Relaxed structures from a DFT study of an adatom of S on free-standing monolayer 1T-ZrS2

They can include metastable forms and reference structures, such as a clean host or a free molecule. Learned potentials proposed many of the starting structures, and made any amorphous part.

A slab (S73Zr36, charge +1, net moment 1 μB), relaxed in HSE06:
109
Lattice="22.0655 0 0 -11.0328 19.1093 0 0 0 19" pbc="T T F"
S 5.558 1.126 7.293
S 9.187 1.072 7.33
S 12.878 1.063 7.337
S -1.849 7.407 7.343
S 1.815 7.415 7.327
S 5.511 7.421 7.326
S 9.196 7.421 7.337
S 16.542 7.41 7.343
S -3.696 10.605 7.312
S -0.016 10.609 7.302
S 3.663 10.613 7.304
S 7.354 10.61 7.327
S 14.689 10.6 7.338
S 12.828 13.715 7.3
S -5.552 13.803 7.329
S -1.859 13.799 7.291
S 1.827 13.8 7.3
S 5.51 13.812 7.327
S -3.709 16.996 7.325
S -0.01 16.989 7.306
S 3.686 16.989 7.339
S 16.571 1.053 7.399
S -0.014 4.211 7.401
S 3.666 4.229 7.378
S 7.349 4.244 7.353
S 11.032 4.243 7.351
S 14.721 4.231 7.369
S 18.397 4.217 7.401
S 12.866 7.419 7.355
S 11.024 10.607 7.358
S 9.196 13.802 7.381
S -7.445 17.024 7.428
S 7.371 16.998 7.4
S 1.716 0.983 7.583
S 20.335 0.988 7.614
S 11.034 17.114 7.587
Zr 3.829 0.14 8.648
Zr -1.846 9.551 8.743
Zr 1.822 9.556 8.739
Zr 5.494 9.556 8.735
Zr -3.679 12.737 8.724
Zr -0.009 12.733 8.73
Zr 3.658 12.737 8.738
Zr 12.818 15.705 8.656
Zr -1.847 15.91 8.72
Zr 1.828 15.916 8.738
Zr 0.022 19.105 8.743
Zr 1.837 3.204 8.831
Zr 9.206 3.189 8.79
Zr 12.87 3.179 8.786
Zr 16.534 3.182 8.841
Zr 5.548 3.263 8.838
Zr -0.015 6.37 8.796
Zr 3.652 6.39 8.753
Zr 7.358 6.388 8.766
Zr 11.035 6.357 8.793
Zr 14.706 6.357 8.79
Zr 18.389 6.36 8.795
Zr 9.17 9.527 8.769
Zr 12.864 9.525 8.797
Zr 16.554 9.52 8.752
Zr 7.315 12.735 8.755
Zr 10.971 12.656 8.843
Zr 14.745 12.668 8.792
Zr -5.535 15.923 8.77
Zr 5.5 15.921 8.793
Zr 9.168 15.9 8.832
Zr -3.609 19.098 8.784
Zr 3.677 19.097 8.79
Zr 18.371 0.002 8.866
Zr 20.206 3.183 8.867
Zr 11.028 19.103 9.289
S 3.721 2.104 10.233
S 7.367 2.116 10.215
S 11.029 2.103 10.205
S 14.685 2.107 10.235
S 1.847 5.345 10.233
S 5.509 5.343 10.226
S 9.182 5.31 10.213
S 12.865 5.299 10.223
S 16.54 5.319 10.238
S -3.682 8.508 10.199
S -0.01 8.513 10.19
S 3.662 8.506 10.18
S 7.33 8.495 10.198
S 11.014 8.484 10.217
S 14.716 8.488 10.212
S 9.149 11.65 10.23
S -5.506 11.669 10.196
S -1.854 11.684 10.165
S 1.818 11.679 10.169
S 5.487 11.668 10.181
S 12.874 11.654 10.222
S -7.394 14.837 10.177
S 3.645 14.846 10.188
S 7.317 14.822 10.233
S 11.06 14.818 10.238
S -3.691 14.861 10.17
S -0.023 14.857 10.162
S -1.836 18.027 10.188
S 1.813 18.028 10.192
S -5.525 18.079 10.171
S 18.355 2.131 10.297
S -1.85 5.35 10.255
S 5.464 18.02 10.252
S 0.007 2.309 10.392
S 9.026 17.933 10.391
S -8.91 17.877 10.532
S -10.295 18.667 11.709

A slab (S73Zr36), relaxed in HSE06:
109
Lattice="22.0655 0 0 -11.0328 19.1093 0 0 0 19" pbc="T T F"
S 16.576 1.046 7.328
S 5.534 1.126 7.34
S 9.19 1.077 7.288
S 12.881 1.059 7.269
S 14.722 4.239 7.273
S 18.416 4.228 7.329
S 7.328 4.254 7.347
S 11.021 4.254 7.285
S -1.818 7.415 7.306
S 1.834 7.418 7.341
S 5.505 7.429 7.342
S 9.178 7.438 7.316
S 12.858 7.434 7.281
S 16.556 7.422 7.265
S -3.673 10.614 7.26
S 0.009 10.61 7.284
S 3.676 10.616 7.314
S 7.35 10.626 7.339
S 11.011 10.634 7.34
S 14.696 10.611 7.281
S -5.536 13.824 7.298
S -1.84 13.803 7.259
S 1.847 13.797 7.284
S 5.523 13.812 7.336
S 12.825 13.755 7.333
S -3.706 16.994 7.302
S 0.003 16.985 7.263
S 3.7 16.977 7.304
S 0.022 4.222 7.402
S 3.655 4.227 7.421
S 9.198 13.831 7.414
S 7.386 16.98 7.396
S -7.427 17.029 7.453
S 1.714 1 7.647
S 20.366 0.982 7.61
S 11.024 17.127 7.643
Zr 11.053 0.003 8.691
Zr 9.206 3.191 8.74
Zr 12.876 3.184 8.697
Zr 16.547 3.186 8.742
Zr -3.669 6.36 8.727
Zr 11.039 6.366 8.731
Zr 14.713 6.366 8.694
Zr 12.871 9.541 8.732
Zr 16.556 9.535 8.685
Zr -1.841 9.555 8.71
Zr 1.831 9.558 8.746
Zr -7.328 12.701 8.744
Zr -3.675 12.74 8.686
Zr 0 12.74 8.707
Zr 3.671 12.745 8.744
Zr 12.823 15.775 8.749
Zr -1.838 15.922 8.689
Zr 1.837 15.926 8.71
Zr 3.691 19.106 8.728
Zr 18.403 0.014 8.818
Zr 3.782 0.117 8.754
Zr 20.222 3.165 8.822
Zr -0.014 6.369 8.798
Zr 3.657 6.383 8.784
Zr 7.359 6.386 8.765
Zr 9.181 9.543 8.761
Zr 5.504 9.562 8.756
Zr 10.995 12.691 8.847
Zr 7.334 12.751 8.778
Zr -5.521 15.927 8.786
Zr 5.51 15.937 8.794
Zr -3.631 19.105 8.751
Zr 1.822 3.196 8.902
Zr 5.539 3.241 8.856
Zr 9.176 15.934 8.897
Zr -10.992 19.086 9.435
S 11.05 2.117 10.143
S 12.881 5.304 10.139
S -3.687 8.508 10.14
S 14.723 8.482 10.137
S -5.493 11.658 10.14
S -1.848 11.687 10.133
S -3.654 14.848 10.15
S -0.011 14.865 10.134
S -1.81 18.036 10.145
S 1.822 18.046 10.143
S 7.401 2.12 10.201
S 14.69 2.129 10.152
S 18.331 2.154 10.237
S 5.527 5.349 10.24
S 9.21 5.311 10.176
S 16.533 5.323 10.151
S -1.873 5.363 10.218
S -0.018 8.528 10.181
S 3.666 8.519 10.199
S 7.348 8.498 10.2
S 11.039 8.48 10.172
S 9.165 11.65 10.234
S 12.896 11.64 10.193
S 1.817 11.691 10.165
S 5.489 11.677 10.197
S -7.329 14.791 10.191
S 3.64 14.861 10.18
S 5.452 18.048 10.216
S -5.442 18.058 10.195
S 3.727 2.125 10.296
S 1.838 5.374 10.265
S 7.297 14.83 10.26
S 11.055 14.818 10.289
S -0.044 2.353 10.416
S -8.852 17.848 10.374
S 8.969 17.968 10.412
S -10.157 18.594 11.741

A slab (S73Zr36), relaxed in HSE06:
109
Lattice="22.0655 0 0 -11.0328 19.1093 0 0 0 19" pbc="T T F"
S 3.659 10.604 7.613
S 7.362 10.6 7.62
S -1.872 13.808 7.646
S 1.811 13.81 7.61
S 5.508 13.81 7.615
S 9.167 1.059 7.702
S 12.878 1.063 7.714
S 7.333 4.222 7.723
S 11.04 4.228 7.707
S 1.794 7.391 7.725
S 5.524 7.421 7.664
S 9.202 7.406 7.669
S 12.892 7.404 7.704
S -3.686 10.593 7.694
S -0.04 10.596 7.655
S 11.045 10.601 7.661
S 14.716 10.6 7.689
S -5.537 13.813 7.685
S 9.193 13.785 7.658
S 12.868 13.816 7.707
S -3.717 17.001 7.693
S -0.028 17 7.656
S 3.665 17.018 7.668
S 7.354 17.03 7.729
S 5.445 1.062 7.797
S 16.581 1.071 7.803
S 14.748 4.22 7.775
S 3.677 4.258 7.795
S -1.841 7.377 7.79
S 16.578 7.389 7.766
S -7.401 17.034 7.79
S 11.01 16.963 7.786
S 1.722 1.119 8.034
S 18.545 4.141 8.047
S 20.266 1.179 8.057
S -0.091 4.13 8.056
Zr 3.657 12.741 9.023
Zr 9.213 3.183 9.133
Zr 3.701 6.43 9.147
Zr 7.368 6.375 9.121
Zr 11.039 6.359 9.125
Zr 9.195 9.543 9.078
Zr 12.874 9.537 9.114
Zr 16.558 9.528 9.148
Zr 1.82 9.57 9.069
Zr 5.514 9.566 9.051
Zr -3.689 12.734 9.1
Zr -0.018 12.738 9.053
Zr 7.333 12.716 9.05
Zr 11.025 12.708 9.108
Zr 14.712 12.706 9.113
Zr -5.528 15.92 9.136
Zr -1.851 15.92 9.097
Zr 1.821 15.924 9.063
Zr 5.484 15.917 9.076
Zr 9.142 15.854 9.142
Zr -3.69 19.104 9.144
Zr -0.01 19.105 9.119
Zr 14.697 0.003 9.174
Zr 5.563 3.187 9.234
Zr 12.889 3.173 9.167
Zr 14.713 6.357 9.177
Zr -1.859 9.549 9.154
Zr 12.883 15.865 9.222
Zr 16.585 3.188 9.271
Zr 1.942 3.302 9.297
Zr 18.393 6.319 9.263
Zr -0.014 6.39 9.256
Zr 10.973 18.941 9.289
Zr -7.369 19.105 9.318
Zr 7.323 19.094 9.265
Zr -1.722 3.107 9.831
S 7.346 8.516 10.515
S 11.017 8.495 10.537
S 3.687 8.564 10.526
S -1.835 11.708 10.532
S 1.833 11.699 10.483
S 5.489 11.683 10.478
S 9.163 11.66 10.51
S 12.861 11.66 10.544
S 3.647 14.836 10.49
S 7.293 14.801 10.527
S -3.676 14.854 10.542
S -0.008 14.852 10.502
S 1.805 18.009 10.549
S 7.388 2.11 10.607
S 11.015 2.103 10.572
S 14.65 2.088 10.634
S 9.195 5.312 10.56
S 12.848 5.305 10.588
S 5.544 5.357 10.59
S 14.694 8.503 10.578
S -3.687 8.55 10.618
S 0.02 8.571 10.593
S -5.518 11.686 10.552
S -7.338 14.82 10.593
S 10.996 14.794 10.58
S -5.484 18.013 10.632
S -1.844 18.028 10.551
S 5.452 17.971 10.605
S 3.748 2.14 10.71
S 16.505 5.325 10.68
S 1.925 5.478 10.683
S 9.085 17.868 10.683
S -9.186 17.955 10.705
S 18.21 2.031 10.83
S -1.858 5.494 10.824
S -0.657 1.297 11.384
S 0.373 3.09 11.39

A slab (S73Zr36, charge +2), relaxed in rev-vdW-DF2:
109
Lattice="21.9866 0 0 -10.9933 19.041 0 0 0 19" pbc="T T F"
S 9.172 13.623 7.408
S 12.815 13.624 7.409
S 3.727 4.232 7.526
S 18.26 4.231 7.526
S 0 4.25 7.451
S -1.847 7.42 7.461
S 1.847 7.421 7.461
S 5.534 7.384 7.519
S 16.452 7.384 7.519
S 7.34 10.535 7.495
S 10.993 10.488 7.498
S 14.646 10.535 7.494
S -3.679 10.594 7.478
S 0 10.614 7.471
S 3.678 10.594 7.479
S -5.505 13.779 7.5
S -1.835 13.79 7.511
S 1.834 13.79 7.511
S 5.504 13.779 7.5
S 1.78 1.034 7.573
S 20.207 1.034 7.573
S 5.562 1.112 7.555
S 16.424 1.113 7.554
S 7.35 4.201 7.63
S 14.636 4.201 7.63
S 9.177 7.343 7.573
S 12.81 7.343 7.573
S -7.381 16.979 7.572
S -3.68 16.972 7.596
S 0 16.966 7.593
S 3.679 16.972 7.596
S 7.382 16.979 7.572
S 10.993 17.019 7.576
S 9.15 1.062 7.66
S 12.836 1.062 7.66
S 10.993 4.194 7.66
Zr 9.202 15.672 8.753
Zr 12.784 15.674 8.754
Zr 3.79 0.136 8.866
Zr 18.196 0.136 8.864
Zr -1.854 3.254 8.902
Zr 1.853 3.254 8.902
Zr -3.656 6.386 8.932
Zr 0 6.39 8.902
Zr 3.656 6.386 8.933
Zr -5.485 9.509 8.937
Zr -1.829 9.545 8.91
Zr 1.828 9.546 8.911
Zr 5.485 9.509 8.938
Zr -7.291 12.635 8.934
Zr 7.291 12.634 8.935
Zr -3.661 12.7 8.934
Zr 3.66 12.7 8.934
Zr 7.339 6.354 9.035
Zr 14.648 6.354 9.036
Zr 9.153 9.472 8.982
Zr 12.834 9.472 8.982
Zr 10.993 12.56 8.951
Zr 0 12.704 8.959
Zr -5.521 15.856 8.999
Zr -1.839 15.857 8.997
Zr 1.839 15.857 8.997
Zr 5.521 15.857 8.999
Zr 10.993 0 9.088
Zr 0 0.147 9.12
Zr 5.525 3.246 9.112
Zr 9.168 3.175 9.134
Zr 12.819 3.175 9.135
Zr 16.461 3.246 9.112
Zr 10.993 6.326 9.085
Zr -3.621 19.023 9.129
Zr 3.621 19.024 9.13
S 10.993 14.737 10.315
S 3.618 2.113 10.426
S 18.369 2.112 10.426
S 0 2.271 10.421
S -1.816 5.32 10.376
S 1.816 5.321 10.377
S -3.646 8.481 10.388
S 0 8.48 10.361
S 3.645 8.481 10.388
S 7.306 8.48 10.444
S 14.681 8.481 10.444
S -5.493 11.633 10.395
S -1.839 11.64 10.387
S 1.839 11.64 10.387
S 5.493 11.633 10.396
S 9.152 11.616 10.4
S 12.834 11.616 10.4
S -7.401 14.772 10.354
S -3.696 14.797 10.429
S 0 14.798 10.438
S 3.696 14.797 10.429
S 7.401 14.773 10.354
S -5.604 18.004 10.449
S 5.605 18.004 10.448
S 5.454 5.341 10.482
S 9.143 5.311 10.538
S 12.843 5.311 10.538
S 16.533 5.341 10.483
S 10.993 8.477 10.467
S -9.211 17.726 10.549
S 9.21 17.726 10.548
S -1.839 17.946 10.533
S 1.838 17.946 10.533
S 7.301 2.115 10.554
S 10.993 2.095 10.572
S 14.685 2.115 10.554
S 10.991 18.177 11.592

A slab (S73Zr36, charge +1, net moment 1 μB), relaxed in rev-vdW-DF2:
109
Lattice="21.9866 0 0 -10.9933 19.041 0 0 0 19" pbc="T T F"
S 5.549 1.136 7.294
S 9.163 1.083 7.331
S 12.833 1.071 7.335
S -1.833 7.386 7.328
S 1.818 7.395 7.323
S 5.504 7.4 7.336
S 16.48 7.391 7.334
S -3.676 10.57 7.301
S -0.004 10.577 7.297
S 3.662 10.58 7.308
S 7.337 10.576 7.34
S 14.635 10.563 7.336
S 12.782 13.665 7.304
S -5.521 13.757 7.317
S -1.839 13.754 7.284
S 1.832 13.755 7.299
S 5.499 13.769 7.33
S -3.682 16.939 7.314
S 0.003 16.937 7.302
S 3.681 16.933 7.334
S 16.51 1.06 7.381
S -0.005 4.206 7.383
S 3.664 4.217 7.378
S 7.328 4.234 7.369
S 10.994 4.239 7.363
S 14.669 4.223 7.365
S 18.328 4.21 7.379
S 9.17 7.4 7.357
S 12.818 7.399 7.365
S 10.99 10.578 7.374
S 9.173 13.758 7.388
S 7.349 16.938 7.39
S -7.394 16.958 7.398
S 1.709 0.989 7.558
S 20.271 0.988 7.582
S 10.99 17.062 7.562
Zr 3.807 0.129 8.651
Zr -3.656 12.694 8.732
Zr 0.002 12.692 8.747
Zr 12.781 15.678 8.66
Zr -1.829 15.857 8.731
Zr 11.024 0 8.764
Zr 1.836 3.192 8.839
Zr 9.179 3.183 8.824
Zr 12.83 3.172 8.809
Zr -3.655 6.342 8.796
Zr 11.003 6.34 8.835
Zr 14.66 6.341 8.809
Zr -0.009 6.351 8.807
Zr 3.645 6.369 8.77
Zr 7.335 6.368 8.803
Zr -5.483 9.493 8.765
Zr -1.831 9.522 8.751
Zr 1.825 9.526 8.758
Zr 5.481 9.528 8.766
Zr 9.145 9.502 8.806
Zr 12.826 9.498 8.828
Zr -7.285 12.634 8.797
Zr 3.656 12.696 8.761
Zr 7.3 12.698 8.777
Zr -5.5 15.868 8.787
Zr 1.83 15.863 8.754
Zr 5.488 15.872 8.816
Zr 9.147 15.853 8.848
Zr -3.591 19.031 8.79
Zr 3.672 19.033 8.799
Zr 18.318 0.013 8.855
Zr 5.529 3.246 8.873
Zr 16.481 3.178 8.852
Zr 20.14 3.17 8.853
Zr 10.946 12.625 8.882
Zr -10.978 19.033 9.31
S -3.661 8.481 10.226
S -0.006 8.485 10.222
S 3.651 8.479 10.222
S -5.476 11.635 10.225
S -1.839 11.645 10.196
S 1.818 11.642 10.208
S 5.473 11.636 10.227
S -7.351 14.788 10.205
S -3.663 14.808 10.202
S -0.013 14.81 10.197
S 3.639 14.801 10.228
S -5.49 18.014 10.201
S -1.825 17.965 10.222
S 1.815 17.97 10.228
S 3.698 2.087 10.267
S 7.344 2.104 10.26
S 10.998 2.098 10.251
S 14.643 2.104 10.268
S 18.299 2.129 10.313
S -1.842 5.332 10.274
S 1.842 5.328 10.264
S 5.486 5.327 10.274
S 9.153 5.295 10.27
S 12.831 5.285 10.27
S 16.493 5.306 10.267
S 7.308 8.472 10.252
S 10.983 8.463 10.272
S 14.676 8.464 10.253
S 9.121 11.622 10.281
S 12.843 11.625 10.267
S 7.3 14.78 10.273
S 11.034 14.795 10.279
S 5.453 17.971 10.279
S -0.002 2.313 10.407
S -8.838 17.8 10.449
S 8.99 17.888 10.41
S -10.195 18.594 11.716

A slab (S73Zr36), relaxed in rev-vdW-DF2:
109
Lattice="21.9866 0 0 -10.9933 19.041 0 0 0 19" pbc="T T F"
S 3.676 4.232 7.647
S 7.343 4.216 7.637
S 1.819 7.401 7.613
S 5.507 7.399 7.606
S 9.182 7.401 7.639
S -0.021 10.59 7.615
S 3.661 10.591 7.613
S 7.335 10.567 7.647
S -1.853 13.765 7.649
S 5.479 1.039 7.695
S 9.175 1.044 7.67
S 12.871 1.038 7.739
S -0.038 4.201 7.716
S 11.025 4.214 7.67
S 14.698 4.203 7.74
S -1.864 7.393 7.661
S 12.845 7.4 7.673
S 16.496 7.392 7.692
S -3.687 10.589 7.651
S 11.001 10.603 7.697
S 14.651 10.594 7.68
S -5.525 13.767 7.684
S 1.827 13.784 7.659
S 5.504 13.8 7.716
S -3.682 16.923 7.678
S 0.015 16.927 7.689
S 1.844 1.079 7.77
S 18.334 4.193 7.778
S 9.149 13.731 7.77
S 12.79 13.804 7.779
S -7.392 16.929 7.777
S 3.705 16.934 7.777
S 16.657 0.962 8.005
S 20.066 0.954 8.032
S 10.893 16.984 7.999
S 7.375 17.054 8.032
Zr 1.821 9.527 9.047
Zr 7.359 0.005 9.119
Zr 1.867 3.237 9.149
Zr 5.519 3.185 9.111
Zr 9.177 3.169 9.105
Zr 7.339 6.341 9.071
Zr 11.005 6.336 9.107
Zr -0.008 6.368 9.089
Zr 3.673 6.365 9.062
Zr -5.499 9.521 9.123
Zr -1.841 9.524 9.08
Zr 5.485 9.504 9.063
Zr 9.163 9.495 9.112
Zr 12.836 9.492 9.122
Zr 7.29 12.632 9.149
Zr -7.331 12.697 9.145
Zr -3.666 12.695 9.117
Zr -0.008 12.699 9.079
Zr 3.642 12.691 9.088
Zr -5.5 15.868 9.143
Zr -1.834 15.869 9.12
Zr 3.723 0.007 9.234
Zr 14.705 0.012 9.247
Zr 16.503 3.127 9.249
Zr 12.836 3.167 9.164
Zr 14.677 6.326 9.154
Zr 18.311 6.348 9.178
Zr 11.016 12.639 9.236
Zr 1.826 15.877 9.176
Zr 0.028 19.035 9.151
Zr 0.113 0.117 9.274
Zr -1.836 3.201 9.263
Zr 9.116 15.71 9.273
Zr 5.471 15.857 9.264
Zr 12.821 15.87 9.324
Zr 7.461 18.966 9.825
S 5.502 5.314 10.533
S 9.154 5.293 10.545
S 7.31 8.446 10.533
S 0.005 8.489 10.529
S 3.65 8.471 10.514
S -1.831 11.636 10.544
S 1.812 11.62 10.528
S 7.342 2.126 10.564
S 10.978 2.12 10.591
S 3.706 2.171 10.606
S 12.814 5.3 10.593
S 16.482 5.345 10.644
S -1.803 5.369 10.631
S 1.854 5.362 10.558
S 10.99 8.446 10.567
S -3.654 8.498 10.577
S 14.66 8.475 10.585
S -5.488 11.636 10.579
S 5.444 11.582 10.558
S 9.133 11.573 10.607
S 12.852 11.601 10.625
S 3.609 14.744 10.63
S -3.66 14.803 10.578
S -0.025 14.783 10.575
S -5.452 17.978 10.622
S -1.842 17.975 10.582
S 1.78 17.962 10.642
S 14.622 2.135 10.684
S 0.096 2.29 10.704
S 7.226 14.639 10.704
S 11.009 14.731 10.727
S -7.284 14.784 10.656
S -9.085 18.009 10.726
S 18.304 2.305 10.839
S 5.324 17.904 10.839
S 8.514 17.144 11.393
S 9.566 18.964 11.394

A slab (S73Zr36, charge -1, net moment 1 μB), relaxed in r2SCAN+rVV10:
109
Lattice="22.0701 0 0 -11.035 19.1132 0 0 0 19" pbc="T T F"
S 9.208 7.44 7.443
S 9.194 1.013 7.546
S 7.352 4.223 7.474
S 11.051 4.228 7.486
S 3.684 4.251 7.523
S 5.494 7.442 7.474
S 12.917 7.445 7.516
S 3.635 10.641 7.548
S 7.348 10.642 7.488
S 11.066 10.65 7.517
S 5.459 1.005 7.622
S 12.928 1.018 7.608
S 14.723 4.254 7.575
S 1.76 7.411 7.623
S -0.039 10.615 7.643
S 14.76 10.645 7.6
S -1.849 13.798 7.645
S 1.819 13.823 7.622
S 9.206 13.809 7.576
S 5.506 13.872 7.61
S -3.701 16.957 7.641
S 0.006 16.962 7.621
S 16.632 7.41 7.667
S -3.654 10.616 7.668
S -5.508 13.826 7.668
S 12.894 13.884 7.667
S 3.709 17.007 7.699
S -1.844 7.395 7.757
S -7.392 17.004 7.756
S 1.681 0.948 7.905
S 16.716 0.968 7.87
S -0.177 4.168 7.905
S 18.568 4.165 7.933
S 7.356 17.178 7.87
S 11.052 17.183 7.933
S 20.265 1.082 8.187
Zr 1.883 3.211 8.938
Zr 9.206 3.186 8.913
Zr 7.362 6.374 8.876
Zr 11.04 6.372 8.896
Zr 5.522 9.565 8.915
Zr 9.199 9.56 8.897
Zr 5.54 3.18 8.981
Zr 12.878 3.179 8.991
Zr 16.55 3.19 9.023
Zr 3.685 6.392 8.979
Zr 14.718 6.376 9.027
Zr 1.833 9.559 9.028
Zr 12.878 9.558 8.962
Zr 7.353 12.748 8.992
Zr 11.042 12.743 9.028
Zr 3.679 12.753 9.018
Zr 9.198 15.922 9.023
Zr -3.679 19.106 9.025
Zr 0.01 19.108 9.016
Zr -1.838 9.536 9.143
Zr -5.508 9.553 9.076
Zr -3.677 12.743 9.109
Zr 0 12.744 9.081
Zr -7.355 12.752 9.076
Zr -5.535 15.939 9.142
Zr -1.838 15.927 9.081
Zr 1.858 15.939 9.094
Zr 3.662 0.026 9.197
Zr 14.741 0.021 9.154
Zr 0.014 6.344 9.198
Zr 18.389 6.336 9.225
Zr 5.549 15.941 9.155
Zr 12.842 15.943 9.224
Zr 18.47 0.045 9.702
Zr 22.007 0.065 9.787
Zr 20.255 3.099 9.786
S 9.192 5.325 10.334
S 7.369 8.483 10.335
S 11.002 2.148 10.41
S 7.389 2.156 10.41
S 5.566 5.338 10.372
S 12.823 5.327 10.403
S 3.723 8.506 10.411
S 11.012 8.481 10.357
S 5.522 11.639 10.412
S 9.185 11.627 10.404
S 3.771 2.205 10.495
S 14.615 2.165 10.509
S 1.957 5.349 10.495
S 16.458 5.342 10.545
S 14.673 8.503 10.458
S 12.861 11.641 10.458
S -5.527 11.675 10.526
S -1.828 11.699 10.547
S 1.861 11.674 10.482
S 3.658 14.822 10.527
S 7.344 14.76 10.51
S 11.017 14.768 10.545
S -3.657 14.867 10.546
S -0.002 14.865 10.521
S -1.833 18.074 10.48
S 1.791 18.057 10.526
S -3.701 8.538 10.587
S 0.047 8.54 10.561
S -7.33 14.824 10.586
S -5.455 18.07 10.56
S 5.4 17.984 10.728
S -1.822 5.445 10.796
S -9.07 17.999 10.795
S 17.985 2.28 10.851
S 0.489 2.407 10.9
S 9.128 17.621 10.851
S 20.589 1.268 11.557

A slab (S73Zr36, charge -1, net moment 1 μB), relaxed in rev-vdW-DF2:
109
Lattice="21.9866 0 0 -10.9933 19.041 0 0 0 19" pbc="T T F"
S 9.169 7.409 7.442
S 3.669 4.233 7.538
S 7.317 4.201 7.487
S 11.007 4.205 7.492
S 5.465 7.411 7.487
S 12.87 7.416 7.514
S 7.313 10.603 7.493
S 11.025 10.611 7.515
S 5.437 0.999 7.642
S 9.16 1.003 7.564
S 12.884 1.007 7.628
S 14.662 4.238 7.577
S 1.751 7.383 7.643
S 3.617 10.605 7.566
S 14.71 10.608 7.604
S 5.481 13.828 7.63
S 9.169 13.752 7.577
S 0.009 16.894 7.65
S 16.572 7.385 7.672
S -3.635 10.58 7.686
S -0.04 10.579 7.666
S -1.839 13.748 7.673
S -5.48 13.776 7.685
S 1.81 13.775 7.65
S 12.849 13.832 7.672
S -3.683 16.89 7.665
S 3.695 16.943 7.728
S -1.835 7.373 7.771
S -7.358 16.939 7.77
S 1.669 0.937 7.92
S 16.666 0.952 7.898
S -0.186 4.151 7.92
S 18.506 4.154 7.933
S 7.324 17.131 7.898
S 11.018 17.123 7.933
S 20.179 1.072 8.201
Zr 9.174 3.174 8.935
Zr 10.998 6.349 8.903
Zr 7.334 6.35 8.894
Zr 5.503 9.531 8.937
Zr 9.165 9.524 8.904
Zr 1.877 3.199 8.956
Zr 5.522 3.167 9.013
Zr 12.832 3.167 9.014
Zr 16.489 3.178 9.021
Zr 3.671 6.372 9.012
Zr 14.663 6.353 9.043
Zr 12.828 9.522 8.97
Zr 7.326 12.702 9.015
Zr 11.001 12.695 9.044
Zr 9.164 15.864 9.021
Zr 0.013 19.036 9.049
Zr -5.488 9.518 9.095
Zr 1.826 9.525 9.058
Zr -7.326 12.703 9.095
Zr -3.661 12.696 9.145
Zr 0.002 12.698 9.123
Zr 3.667 12.707 9.051
Zr -1.828 15.868 9.123
Zr 1.856 15.881 9.139
Zr -3.664 19.033 9.056
Zr 3.649 0.023 9.226
Zr 14.692 0.024 9.194
Zr 0.012 6.322 9.227
Zr 18.315 6.316 9.244
Zr -1.831 9.501 9.177
Zr -5.513 15.878 9.176
Zr 5.534 15.885 9.195
Zr 12.795 15.877 9.243
Zr 18.422 0.057 9.777
Zr 21.924 0.058 9.808
Zr 20.173 3.091 9.808
S 10.959 2.145 10.448
S 5.548 5.319 10.411
S 9.16 5.308 10.362
S 12.771 5.311 10.429
S 10.969 8.448 10.377
S 7.345 8.451 10.363
S 5.505 11.592 10.45
S 9.153 11.578 10.43
S 7.362 2.15 10.451
S 3.747 2.199 10.536
S 14.561 2.168 10.546
S 1.947 5.319 10.536
S 3.711 8.473 10.452
S 14.612 8.472 10.485
S 1.858 11.628 10.53
S 12.811 11.592 10.485
S 7.326 14.699 10.546
S -1.826 18.01 10.528
S 16.392 5.324 10.571
S -3.693 8.506 10.624
S 0.047 8.506 10.605
S -5.511 11.628 10.564
S -1.822 11.653 10.596
S 10.975 14.708 10.571
S -7.305 14.763 10.623
S -3.645 14.81 10.596
S -0.002 14.809 10.576
S 3.649 14.764 10.579
S -5.435 18.002 10.604
S 1.784 17.994 10.577
S -1.82 5.43 10.829
S -9.033 17.924 10.829
S 5.382 17.917 10.781
S 17.895 2.306 10.892
S 0.479 2.393 10.933
S 9.113 17.518 10.892
S 20.439 1.222 11.558
